Relaxed structures: I4/mmm BaO2(001) on I4/mmm SrO2(001)

4 cells of BaO2(001) on 5 of SrO2(001), with [010] along [120]; the film is strained by +4.2% and +4.2% in the plane and −1.6% along its normal. The learned potential PET-MAD placed the film on the substrate, for up to three pairs of terminations. DFT then relaxed up to 6 Å on each side of the interface, with the rest of the substrate held and the rest of the film rigid, and the same atoms of each slab alone.

The interface (24 Ba, 108 O and 30 Sr atoms), relaxed in r2SCAN+rVV10:
162
Lattice="3.5317 7.0633 0 -7.0633 3.5317 0 0 0 51.84" pbc="T T F"
O -3.536 3.525 6.646
O -0.004 3.525 6.646
O -3.536 7.056 6.646
O -0.004 7.056 6.646
O 3.528 7.056 6.646
Sr -1.77 1.759 7.445
Sr -5.301 5.291 7.445
Sr -1.77 5.291 7.445
Sr 1.762 5.291 7.445
Sr -1.77 8.822 7.445
O -3.535 3.525 8.154
O -0.003 3.525 8.154
O -3.535 7.057 8.154
O -0.003 7.057 8.154
O 3.528 7.057 8.154
O -1.775 1.771 9.998
O -5.307 5.303 9.998
O -1.775 5.303 9.998
O 1.756 5.303 9.998
O -1.775 8.835 9.998
Sr -3.536 3.532 10.749
Sr -0.005 3.532 10.749
Sr -3.536 7.064 10.749
Sr -0.005 7.064 10.749
Sr 3.527 7.064 10.749
O -1.766 1.766 11.489
O -5.298 5.298 11.489
O -1.766 5.298 11.489
O 1.766 5.298 11.489
O -1.766 8.829 11.489
O 0 0 13.312
O -3.532 3.532 13.312
O 0 3.532 13.312
O -3.532 7.063 13.312
O 0 7.063 13.312
Sr -1.766 1.766 14.061
Sr -5.298 5.298 14.061
Sr -1.766 5.298 14.061
Sr 1.766 5.298 14.061
Sr -1.766 8.829 14.061
O 0 0 14.81
O -3.532 3.532 14.81
O 0 3.532 14.81
O -3.532 7.063 14.81
O 0 7.063 14.81
O -1.766 1.766 16.632
O -5.298 5.298 16.632
O -1.766 5.298 16.632
O 1.766 5.298 16.632
O -1.766 8.829 16.632
Sr 0 0 17.381
Sr -3.532 3.532 17.381
Sr 0 3.532 17.381
Sr -3.532 7.063 17.381
Sr 0 7.063 17.381
O -1.766 1.766 18.13
O -5.298 5.298 18.13
O -1.766 5.298 18.13
O 1.766 5.298 18.13
O -1.766 8.829 18.13
O 0 0 19.952
O -3.532 3.532 19.952
O 0 3.532 19.952
O -3.532 7.063 19.952
O 0 7.063 19.952
Sr -1.774 1.767 20.695
Sr -5.293 5.283 20.704
Sr -1.755 5.285 20.705
Sr 1.754 5.298 20.695
Sr -1.753 8.844 20.703
O -3.506 3.531 21.447
O -0.003 3.495 21.441
O -3.509 7.064 21.429
O -0.004 7.078 21.442
O 3.512 7.07 21.439
O 1.727 5.27 23.216
O -5.25 5.266 23.264
O -1.708 5.304 23.29
O -1.773 8.909 23.273
O -1.795 1.762 23.37
Sr -3.519 7.078 23.846
Sr 0.032 3.484 24.012
Sr 3.494 7.04 23.972
Sr -0.036 7.082 24.031
Sr -3.499 3.572 24.149
O 1.741 5.252 24.717
O -5.278 5.298 24.767
O -1.733 5.316 24.793
O -1.806 8.858 24.775
O -1.769 1.726 24.869
O -2.928 4.175 26.91
O 0.609 2.442 26.967
O 2.414 5.964 26.991
O -1.104 7.707 26.953
Ba -1.962 1.516 27.683
Ba -5.536 3.151 27.704
Ba -0.357 5.106 27.699
Ba -3.933 6.79 27.738
O 0.538 2.611 28.444
O -3.045 4.129 28.394
O -1.08 7.642 28.439
O 2.504 5.987 28.474
O -2.033 1.55 30.296
O -5.554 3.322 30.294
O -0.299 5.084 30.295
O -3.794 6.814 30.294
Ba 0.594 2.416 31.037
Ba -2.93 4.166 31.026
Ba 2.376 5.948 31.035
Ba -1.147 7.703 31.034
O -2.042 1.526 31.772
O -5.574 3.292 31.772
O -0.277 5.058 31.772
O -3.808 6.824 31.772
O 0.608 2.409 33.635
O -2.924 4.175 33.635
O 2.374 5.941 33.635
O -1.158 7.707 33.635
Ba -2.042 1.529 34.379
Ba -5.573 3.294 34.379
Ba -0.276 5.06 34.379
Ba -3.807 6.826 34.379
O 0.606 2.409 35.123
O -2.925 4.175 35.123
O 2.372 5.941 35.123
O -1.16 7.707 35.123
O -2.041 1.526 36.986
O -5.573 3.292 36.986
O -0.275 5.058 36.986
O -3.807 6.824 36.986
Ba 0.607 2.412 37.73
Ba -2.924 4.177 37.73
Ba 2.373 5.943 37.73
Ba -1.159 7.709 37.73
O -2.042 1.526 38.474
O -5.574 3.292 38.474
O -0.277 5.058 38.474
O -3.808 6.824 38.474
O 0.608 2.409 40.337
O -2.924 4.175 40.337
O 2.374 5.941 40.337
O -1.158 7.707 40.337
Ba -2.055 1.523 41.076
Ba -5.587 3.288 41.076
Ba -0.289 5.054 41.076
Ba -3.821 6.82 41.076
O 0.596 2.409 41.813
O -2.936 4.175 41.813
O 2.362 5.941 41.813
O -1.17 7.707 41.813
O -2.048 1.526 43.654
O -5.58 3.292 43.654
O -0.283 5.058 43.654
O -3.814 6.824 43.654
Ba 0.595 2.397 44.393
Ba -2.937 4.163 44.393
Ba 2.361 5.929 44.393
Ba -1.171 7.695 44.393
O -2.054 1.516 45.149
O -5.585 3.282 45.149
O -0.288 5.048 45.149
O -3.82 6.813 45.149

The strained slab of I4/mmm BaO2(001) alone (24 Ba and 48 O atoms), relaxed in r2SCAN+rVV10:
72
Lattice="3.5317 7.0633 0 -7.0633 3.5317 0 0 0 32" pbc="T T F"
O 0.61 2.408 6.892
O -2.922 4.174 6.892
O 2.375 5.94 6.892
O -1.156 7.706 6.892
Ba -2.039 1.526 7.668
Ba -5.571 3.292 7.668
Ba -0.274 5.058 7.668
Ba -3.805 6.824 7.668
O 0.609 2.413 8.38
O -2.923 4.179 8.38
O 2.375 5.945 8.38
O -1.157 7.711 8.38
O -2.042 1.532 10.241
O -5.573 3.298 10.241
O -0.276 5.064 10.241
O -3.808 6.83 10.241
Ba 0.611 2.411 10.975
Ba -2.921 4.176 10.975
Ba 2.377 5.942 10.975
Ba -1.155 7.708 10.975
O -2.035 1.53 11.716
O -5.567 3.296 11.716
O -0.269 5.061 11.716
O -3.801 6.827 11.716
O 0.615 2.413 13.579
O -2.917 4.178 13.579
O 2.381 5.944 13.579
O -1.151 7.71 13.579
Ba -2.034 1.532 14.323
Ba -5.566 3.298 14.323
Ba -0.268 5.063 14.323
Ba -3.8 6.829 14.323
O 0.614 2.413 15.068
O -2.918 4.178 15.068
O 2.38 5.944 15.068
O -1.152 7.71 15.068
O -2.034 1.53 16.93
O -5.566 3.296 16.93
O -0.268 5.061 16.93
O -3.8 6.827 16.93
Ba 0.615 2.415 17.674
Ba -2.917 4.181 17.674
Ba 2.38 5.946 17.674
Ba -1.151 7.712 17.674
O -2.035 1.53 18.419
O -5.567 3.296 18.419
O -0.269 5.061 18.419
O -3.801 6.827 18.419
O 0.615 2.413 20.281
O -2.917 4.178 20.281
O 2.381 5.944 20.281
O -1.151 7.71 20.281
Ba -2.048 1.526 21.02
Ba -5.579 3.292 21.02
Ba -0.282 5.058 21.02
Ba -3.814 6.823 21.02
O 0.603 2.413 21.758
O -2.928 4.178 21.758
O 2.369 5.944 21.758
O -1.162 7.71 21.758
O -2.041 1.529 23.598
O -5.573 3.295 23.598
O -0.275 5.061 23.598
O -3.807 6.827 23.598
Ba 0.602 2.4 24.337
Ba -2.93 4.166 24.337
Ba 2.368 5.932 24.337
Ba -1.164 7.698 24.337
O -2.046 1.519 25.093
O -5.578 3.285 25.093
O -0.281 5.051 25.093
O -3.812 6.817 25.093
